Relaxed structures from a DFT study of S at the Σ9 (221)[1-10] symmetric tilt grain boundary in fcc Ir

They can include metastable forms and reference structures, such as a clean host or a free molecule. Learned potentials proposed many of the starting structures, and made any amorphous part.

A slab (Ir151S), relaxed in r2SCAN with the first 24 atoms held:
152
Lattice="5.4376 8.1564 0 -5.4376 8.1564 0 0 0 36.75" pbc="T T F"
Ir -2.041 6.624 16.655
Ir 0.678 6.623 16.655
Ir 3.397 6.624 16.655
Ir 0.678 14.78 16.655
Ir -0.682 4.281 17.218
Ir 2.037 4.28 17.218
Ir -0.681 12.437 17.218
Ir 2.037 12.437 17.218
Ir 0.678 2.099 17.826
Ir -2.041 10.255 17.826
Ir 0.678 10.255 17.826
Ir 3.397 10.255 17.826
Ir -3.401 6.177 18.92
Ir -0.682 6.177 18.92
Ir 2.037 6.177 18.92
Ir -0.681 14.333 18.92
Ir -4.76 8.358 19.527
Ir -2.041 8.359 19.527
Ir 0.678 8.359 19.527
Ir 3.397 8.359 19.527
Ir -0.682 2.546 20.09
Ir -3.401 10.701 20.09
Ir -0.681 10.702 20.09
Ir 2.037 10.702 20.09
Ir 0.68 1.943 6.501
Ir -2.039 10.1 6.501
Ir 0.68 10.1 6.501
Ir 3.399 10.1 6.501
Ir -3.399 7.925 7.083
Ir -0.681 7.925 7.083
Ir 2.038 7.925 7.083
Ir 4.757 7.925 7.083
Ir -2.041 5.708 7.699
Ir 0.678 5.708 7.699
Ir 3.396 5.708 7.699
Ir 0.677 13.864 7.699
Ir -0.68 3.438 8.208
Ir 2.039 3.438 8.208
Ir -0.68 11.594 8.208
Ir 2.038 11.594 8.208
Ir 0.681 1.144 8.962
Ir -2.038 9.301 8.962
Ir 0.681 9.301 8.962
Ir 3.4 9.301 8.962
Ir -3.398 7.006 9.602
Ir -0.679 7.006 9.602
Ir 2.04 7.006 9.602
Ir -0.679 15.163 9.602
Ir -2.037 4.742 10.197
Ir 0.682 4.742 10.197
Ir -2.037 12.898 10.197
Ir 0.682 12.898 10.197
Ir -0.68 2.49 10.86
Ir -3.398 10.646 10.86
Ir -0.679 10.646 10.86
Ir 2.039 10.646 10.86
Ir -4.76 8.376 11.476
Ir -2.041 8.376 11.476
Ir 0.678 8.376 11.476
Ir 3.397 8.376 11.476
Ir -3.399 6.123 12.144
Ir -0.68 6.123 12.144
Ir 2.038 6.123 12.145
Ir -0.68 14.28 12.144
Ir -2.039 3.882 12.763
Ir 0.68 3.883 12.763
Ir -2.039 12.039 12.763
Ir 0.68 12.039 12.763
Ir -0.68 1.596 13.4
Ir -3.399 9.753 13.4
Ir -0.68 9.752 13.4
Ir 2.038 9.752 13.4
Ir -4.759 7.477 14.07
Ir -2.041 7.478 14.069
Ir 0.678 7.477 14.07
Ir 3.397 7.477 14.069
Ir -3.4 5.224 14.696
Ir -0.682 5.224 14.696
Ir 2.037 5.224 14.695
Ir -0.682 13.381 14.696
Ir 0.679 2.955 15.318
Ir -2.04 11.112 15.319
Ir 0.679 11.112 15.318
Ir 3.398 11.112 15.318
Ir -3.401 8.846 15.96
Ir -0.681 8.846 15.96
Ir 2.037 8.846 15.96
Ir 4.756 8.846 15.96
Ir -2.041 4.767 20.785
Ir 0.678 4.768 20.784
Ir -2.041 12.922 20.779
Ir 0.678 12.924 20.784
Ir -3.4 7.032 21.428
Ir -0.681 7.033 21.428
Ir 2.039 7.032 21.424
Ir -0.682 15.189 21.424
Ir 0.678 1.145 22.046
Ir 0.678 9.302 22.046
Ir 3.397 9.302 22.046
Ir -2.041 9.298 22.067
Ir -0.681 3.396 22.672
Ir 2.036 3.4 22.676
Ir -0.68 11.556 22.677
Ir 2.038 11.553 22.673
Ir -2.04 5.672 23.339
Ir 0.678 5.672 23.34
Ir 3.397 5.669 23.341
Ir 0.678 13.829 23.34
Ir -3.406 7.952 23.995
Ir -0.674 7.951 23.995
Ir 2.041 7.954 23.975
Ir 4.756 7.954 23.977
Ir 0.68 2.041 24.599
Ir -2.04 10.2 24.603
Ir 0.676 10.198 24.599
Ir 3.398 10.196 24.595
Ir -0.678 4.291 25.264
Ir 2.039 4.29 25.257
Ir -0.683 12.448 25.258
Ir 2.034 12.447 25.263
Ir -2.039 6.562 25.89
Ir 0.676 6.563 25.878
Ir 3.399 6.552 25.873
Ir 0.685 14.719 25.878
Ir -3.394 8.822 26.545
Ir -0.683 8.824 26.546
Ir 2.039 8.81 26.535
Ir 4.76 8.809 26.535
Ir 0.702 2.931 27.148
Ir 0.656 11.088 27.146
Ir 3.398 11.079 27.129
Ir -2.039 11.117 27.216
Ir -3.402 5.232 27.762
Ir -0.675 5.232 27.761
Ir 2.066 5.207 27.811
Ir -0.704 13.364 27.811
Ir -4.767 7.528 28.548
Ir -2.041 7.543 28.529
Ir 0.685 7.529 28.543
Ir 3.397 7.459 28.473
Ir -0.685 1.609 29.029
Ir -3.43 9.788 29.025
Ir -0.652 9.787 29.026
Ir 2.042 9.764 29.028
Ir 0.621 3.836 29.626
Ir 0.739 11.993 29.626
Ir -2.04 3.825 29.652
Ir -3.38 6.016 30.224
Ir -0.696 6.015 30.222
Ir 1.934 5.975 30.28
Ir -0.576 14.128 30.28
S 3.399 5.91 31.911
